Relaxed crystal structures

FePO4·H2O (C2/c), relaxed in r2SCAN+U+rVV10:
{"group": "C2/c", "cell": {"a": 6.638, "b": 7.781, "c": 7.362, "beta": 114.99}, "sites": [["Fe", "4c", 0.25, 0.25, 0], ["H", "8f", 0.093, 0.0383, 0.7026], ["P", "4e", 0, 0.418, 0.25], ["O", "4e", 0, 0.8864, 0.25], ["O", "8f", 0.0245, 0.3071, 0.0896], ["O", "8f", 0.2089, 0.4667, 0.8455]]}

FeO(OH) (Pmn21), relaxed in r2SCAN+U+rVV10:
{"group": "Pmn2_1", "cell": {"a": 3.002, "b": 4.437, "c": 4.952}, "sites": [["Fe", "2a", 0, 0.2211, 0], ["O", "2a", 0, 0.4939, 0.355], ["O", "2a", 0, 0.0081, 0.6591], ["H", "2a", 0, 0.3165, 0.4802]]}

Fe(OH)3 (R3c), relaxed in r2SCAN+U+rVV10:
{"group": "R3c", "cell": {"a": 5.244, "c": 13.615}, "sites": [["Fe", "6a", 0, 0, 0], ["O", "18b", 0.3638, -0.0024, 0.2537], ["H", "18b", 0.2091, -0.114, 0.3016]]}

Fe(OH)3 (Cc), relaxed in r2SCAN+U+rVV10:
{"group": "Cc", "cell": {"a": 8.516, "b": 5.262, "c": 5.253, "beta": 118.26}, "sites": [["Fe", "4a", 0, 0.2455, 0], ["O", "4a", 0.065, 0.0884, 0.7122], ["O", "4a", 0.2463, 0.3805, 0.2456], ["O", "4a", 0.4284, 0.086, 0.7753], ["H", "4a", 0.0183, 0.2149, 0.5524], ["H", "4a", 0.2602, 0.476, 0.0979], ["H", "4a", 0.3034, 0.1015, 0.7303]]}

Fe(OH)3·H2O (Pc), relaxed in r2SCAN+U+rVV10:
{"group": "Pc", "cell": {"a": 5.517, "b": 5.337, "c": 5.289, "beta": 117.56}, "sites": [["Fe", "2a", 0, 0.2472, 0], ["O", "2a", 0.0863, 0.0892, 0.7023], ["O", "2a", 0.891, 0.583, 0.772], ["O", "2a", 0.3776, 0.3591, 0.2335], ["O", "2a", 0.5995, 0.1345, 0.7306], ["H", "2a", 0.017, 0.2113, 0.5422], ["H", "2a", 0.7018, 0.6174, 0.7362], ["H", "2a", 0.4474, 0.1007, 0.7733], ["H", "2a", 0.5152, 0.2167, 0.537], ["H", "2a", 0.372, 0.5185, 0.3176]]}

Fe(OH)3·H2O (Pc), relaxed in r2SCAN+U+rVV10:
{"group": "Pc", "cell": {"a": 5.797, "b": 5.267, "c": 5.457, "beta": 120.43}, "sites": [["Fe", "2a", 0, 0.2472, 0], ["O", "2a", 0.0399, 0.0772, 0.6969], ["O", "2a", 0.9068, 0.5787, 0.7752], ["O", "2a", 0.3831, 0.3283, 0.238], ["O", "2a", 0.5787, 0.1743, 0.7491], ["H", "2a", 0.0192, 0.2102, 0.5604], ["H", "2a", 0.7249, 0.6262, 0.7231], ["H", "2a", 0.5198, 0.0004, 0.7467], ["H", "2a", 0.4977, 0.2281, 0.5414], ["H", "2a", 0.4132, 0.5103, 0.2667]]}

Fe(OH)3·H2O (Cc), relaxed in r2SCAN+U+rVV10:
{"group": "Cc", "cell": {"a": 6.603, "b": 9.948, "c": 5.399, "beta": 123.61}, "sites": [["Fe", "4a", 0, 0.8724, 0], ["O", "4a", 0.0658, 0.0457, 0.2157], ["O", "4a", 0.8262, 0.7127, 0.7177], ["O", "4a", 0.6249, 0.9502, 0.7541], ["O", "4a", 0.9351, 0.7768, 0.2774], ["H", "4a", 0.0086, 0.1108, 0.0505], ["H", "4a", 0.8983, 0.6896, 0.6087], ["H", "4a", 0.5291, 0.8688, 0.7393], ["H", "4a", 0.5773, 0.9658, 0.55], ["H", "4a", 0.7618, 0.7601, 0.1677]]}

Fe(OH)3 (Pc), relaxed in r2SCAN+U+rVV10:
{"group": "Pc", "cell": {"a": 3.043, "b": 4.863, "c": 7.436, "beta": 90.39}, "sites": [["Fe", "2a", 0, 0.0057, 0], ["O", "2a", 0.01, 0.1663, 0.252], ["O", "2a", 0.5025, 0.2564, 0.9248], ["O", "2a", 0.5056, 0.249, 0.5711], ["H", "2a", 0.2582, 0.291, 0.2552], ["H", "2a", 0.5056, 0.267, 0.7046], ["H", "2a", 0.5159, 0.4418, 0.9817]]}
